Relaxed structures from a DFT study of benzene adsorbed on a free monolayer of MoS2

They can include metastable forms and reference structures, such as a clean host or a free molecule. Learned potentials proposed many of the starting structures, and made any amorphous part.

A slab (C6H6Mo16S32), relaxed in r2SCAN+rVV10 with the first atom held:
60
Lattice="12.6927 0 0 -6.3464 10.9922 0 0 0 24" pbc="T T F"
S 1.587 0.916 5
S 4.761 0.914 5.006
S 7.933 0.914 5.008
S 11.105 0.915 5.006
S 0.001 3.666 5.006
S 3.173 3.666 5.006
S 6.347 3.664 5.008
S 9.52 3.664 5.008
S -1.585 6.413 5.008
S 1.587 6.413 5.011
S 4.759 6.413 5.008
S 7.933 6.412 5.008
S -3.171 9.16 5.006
S 0.001 9.16 5.011
S 3.173 9.16 5.011
S 6.345 9.16 5.006
Mo 0.001 1.832 6.559
Mo 3.173 1.831 6.559
Mo 6.347 1.832 6.562
Mo 9.52 1.832 6.562
Mo -1.586 4.58 6.562
Mo 1.587 4.579 6.564
Mo 4.76 4.58 6.562
Mo 7.933 4.58 6.563
Mo -3.173 7.328 6.562
Mo 0 7.328 6.566
Mo 3.174 7.328 6.566
Mo 6.347 7.328 6.562
Mo -4.76 10.077 6.559
Mo -1.587 10.076 6.564
Mo 1.587 10.076 6.566
Mo 4.761 10.077 6.564
S 1.587 0.916 8.107
S 4.758 0.918 8.118
S 7.933 0.917 8.119
S 11.109 0.918 8.118
S 0 3.661 8.118
S 3.174 3.661 8.118
S 6.346 3.663 8.118
S 9.521 3.664 8.118
S -1.588 6.411 8.119
S 1.587 6.41 8.121
S 4.761 6.411 8.119
S 7.933 6.413 8.118
S -3.176 9.161 8.118
S -0.001 9.161 8.121
S 3.175 9.161 8.121
S 6.349 9.161 8.118
C 0.373 0.235 11.27
C 2.782 0.206 11.271
C 0.39 1.626 11.27
C 2.799 1.597 11.271
H 3.744 2.128 11.266
H -0.543 2.179 11.265
C 1.603 2.307 11.27
H 1.616 3.391 11.266
H -4.79 9.433 11.266
C -4.777 10.517 11.27
H -2.632 10.645 11.267
H 5.774 10.696 11.266

A slab (C6H6Mo16S32), relaxed in r2SCAN+rVV10 with the first atom held:
60
Lattice="12.6927 0 0 -6.3464 10.9922 0 0 0 24" pbc="T T F"
S 1.587 0.916 5
S 4.76 0.916 5
S 7.933 0.918 4.998
S 11.105 0.918 4.998
S -0.001 3.665 5.001
S 3.174 3.664 5
S 6.348 3.665 5.001
S 9.52 3.665 5.003
S -1.587 6.412 5.003
S 1.585 6.412 4.998
S 4.762 6.412 4.998
S 7.934 6.412 5.003
S -3.173 9.158 5.001
S -0.001 9.158 4.998
S 3.173 9.16 4.992
S 6.348 9.159 4.998
Mo 0 1.832 6.554
Mo 3.173 1.832 6.556
Mo 6.346 1.832 6.554
Mo 9.519 1.831 6.556
Mo -1.586 4.58 6.558
Mo 1.587 4.58 6.554
Mo 4.76 4.58 6.555
Mo 7.933 4.58 6.558
Mo -3.173 7.328 6.558
Mo 0.001 7.328 6.556
Mo 3.174 7.329 6.551
Mo 6.346 7.329 6.556
Mo -4.76 10.076 6.554
Mo -1.586 10.076 6.554
Mo 1.587 10.075 6.55
Mo 4.759 10.076 6.551
S 1.586 0.915 8.111
S 4.761 0.915 8.11
S 7.932 0.913 8.11
S 11.106 0.913 8.11
S 0.001 3.663 8.111
S 3.173 3.665 8.111
S 6.345 3.663 8.112
S 9.52 3.662 8.113
S -1.585 6.413 8.113
S 1.59 6.413 8.11
S 4.757 6.413 8.11
S 7.932 6.413 8.113
S -3.173 9.162 8.112
S 0.002 9.162 8.11
S 3.173 9.16 8.099
S 6.344 9.163 8.11
H 9.336 0.641 11.247
H 1.114 7.779 11.247
H 0.939 10.248 11.244
H 3.34 6.696 11.254
C 3.263 7.777 11.258
H 5.39 8.082 11.257
C 2.012 8.386 11.254
C 4.416 8.556 11.26
C 1.914 9.774 11.253
C 4.317 9.944 11.258
C 3.066 10.552 11.254
H 5.216 10.55 11.253
